Relaxed structures: Si0.625Ge0.375/Si0.3125Ge0.6875 on Si0.3125Ge0.6875(001)

Each layer is strained to the substrate's lattice, and an alloy is one quasirandom cell.

Bulk Si0.625Ge0.375, strained in its (001) plane (12 Ge and 20 Si atoms), relaxed in r2SCAN+rVV10:
32
Lattice="7.8941 0 0 0 7.8941 0 0 0 10.898" pbc="T T T"
Si 0.008 0.004 0.735
Si 0.029 3.945 0.708
Ge 3.918 3.971 0.683
Ge 3.941 7.872 0.712
Si 5.946 0.025 2.062
Ge 5.947 3.92 2.059
Si 1.949 3.955 2.078
Si 1.949 7.887 2.08
Si 5.931 1.948 3.431
Si 1.963 1.969 3.405
Si 1.959 5.925 3.412
Ge 5.935 5.946 3.439
Si 3.943 1.965 4.721
Si 3.912 5.927 4.742
Si 0.004 1.965 4.774
Si 0.037 5.926 4.795
Ge 3.938 0.003 6.118
Si 0.028 3.947 6.1
Ge 3.917 3.942 6.091
Si 0.007 7.892 6.126
Si 1.947 0.024 7.476
Si 1.947 3.923 7.475
Ge 5.946 3.978 7.47
Si 5.945 7.866 7.471
Ge 5.937 1.948 8.833
Si 1.957 1.969 8.807
Ge 1.984 5.925 8.828
Si 5.911 5.946 8.855
Ge 0.038 1.967 10.246
Ge 3.911 1.966 10.188
Si 3.964 5.93 10.196
Ge 7.875 5.929 10.251

A superlattice of the two layers (50 Ge and 46 Si atoms), relaxed in r2SCAN:
96
Lattice="7.8941 0 0 0 7.8941 0 0 0 33.0544" pbc="T T T"
Si 0.003 0.01 0.736
Ge 3.944 0.028 0.711
Si 0.036 3.938 0.706
Ge 3.91 3.92 0.681
Si 1.948 0.007 2.077
Si 5.946 0.028 2.066
Si 1.947 3.94 2.082
Ge 5.949 3.916 2.052
Si 5.934 1.95 3.434
Si 1.96 1.967 3.417
Si 1.961 5.926 3.399
Ge 5.934 5.944 3.435
Si 3.945 1.964 4.722
Si 3.91 5.927 4.738
Si 0.003 1.965 4.78
Si 0.039 5.926 4.788
Ge 3.938 0.002 6.117
Si 0.029 3.949 6.098
Ge 3.916 3.942 6.088
Si 0.007 7.889 6.125
Si 1.947 0.024 7.474
Si 1.948 3.923 7.473
Ge 5.947 3.979 7.469
Si 5.945 7.864 7.47
Ge 5.938 1.947 8.832
Si 1.958 1.969 8.806
Ge 1.985 5.925 8.827
Si 5.911 5.947 8.855
Ge 0.04 1.966 10.247
Ge 3.91 1.965 10.188
Si 3.965 5.93 10.195
Ge 7.876 5.929 10.251
Si 0.01 0.003 11.635
Si 0.028 3.946 11.606
Ge 3.92 3.972 11.582
Ge 3.939 7.87 11.613
Si 5.948 0.026 12.958
Ge 5.949 3.92 12.963
Si 1.948 3.958 12.974
Si 1.948 7.884 12.985
Si 5.929 1.943 14.333
Si 1.965 1.975 14.296
Si 1.955 5.919 14.32
Ge 5.941 5.952 14.34
Si 3.937 1.967 15.615
Si 3.916 5.927 15.641
Si 0.011 1.965 15.663
Si 0.033 5.927 15.71
Si 0.035 0.016 17.026
Ge 3.91 0.004 17.008
Si 0.005 3.931 16.998
Ge 3.942 3.943 16.987
Si 1.953 0.015 18.399
Ge 5.941 0.007 18.384
Ge 1.946 3.933 18.398
Ge 5.948 3.94 18.392
Ge 1.99 1.944 19.822
Ge 5.902 1.969 19.834
Ge 5.933 5.926 19.806
Ge 1.959 5.951 19.775
Si 3.943 1.969 21.213
Ge 3.936 5.925 21.201
Ge 0.01 5.953 21.234
Ge 0.001 1.944 21.251
Ge 3.941 0.027 22.612
Ge 3.936 3.921 22.606
Ge 0.008 3.958 22.632
Si 0.004 7.886 22.637
Ge 1.946 0.003 24.04
Ge 5.918 3.972 24.038
Ge 5.946 7.869 24.016
Ge 1.974 3.944 24.064
Si 1.938 1.969 25.427
Ge 5.958 1.965 25.431
Si 1.992 5.926 25.42
Si 5.903 5.929 25.424
Si 3.944 5.931 26.748
Si 0.031 1.97 26.82
Ge 3.917 1.964 26.772
Ge 0.004 5.924 26.795
Ge 3.943 3.98 28.145
Si 0.029 0.023 28.171
Si 0.006 3.924 28.15
Ge 3.918 7.861 28.172
Ge 5.949 0.006 29.545
Ge 1.945 3.948 29.55
Ge 5.95 3.941 29.544
Si 1.947 7.893 29.542
Ge 1.991 1.94 30.949
Ge 1.947 5.953 30.942
Ge 5.902 1.973 30.989
Ge 5.947 5.921 30.965
Si 3.932 1.965 32.346
Ge 3.94 5.93 32.344
Ge 0.014 1.964 32.394
Ge 0.008 5.931 32.419
